Relaxed crystal structures

CaAs2O6 (P-31m), relaxed in SCAN:
{"group": "P-31m", "cell": {"a": 4.835, "c": 5.087}, "sites": [["Ca", "1a", 0, 0, 0], ["As", "2d", "1/3", "2/3", 0.5], ["O", "6k", 0.3767, 0, 0.2973]]}
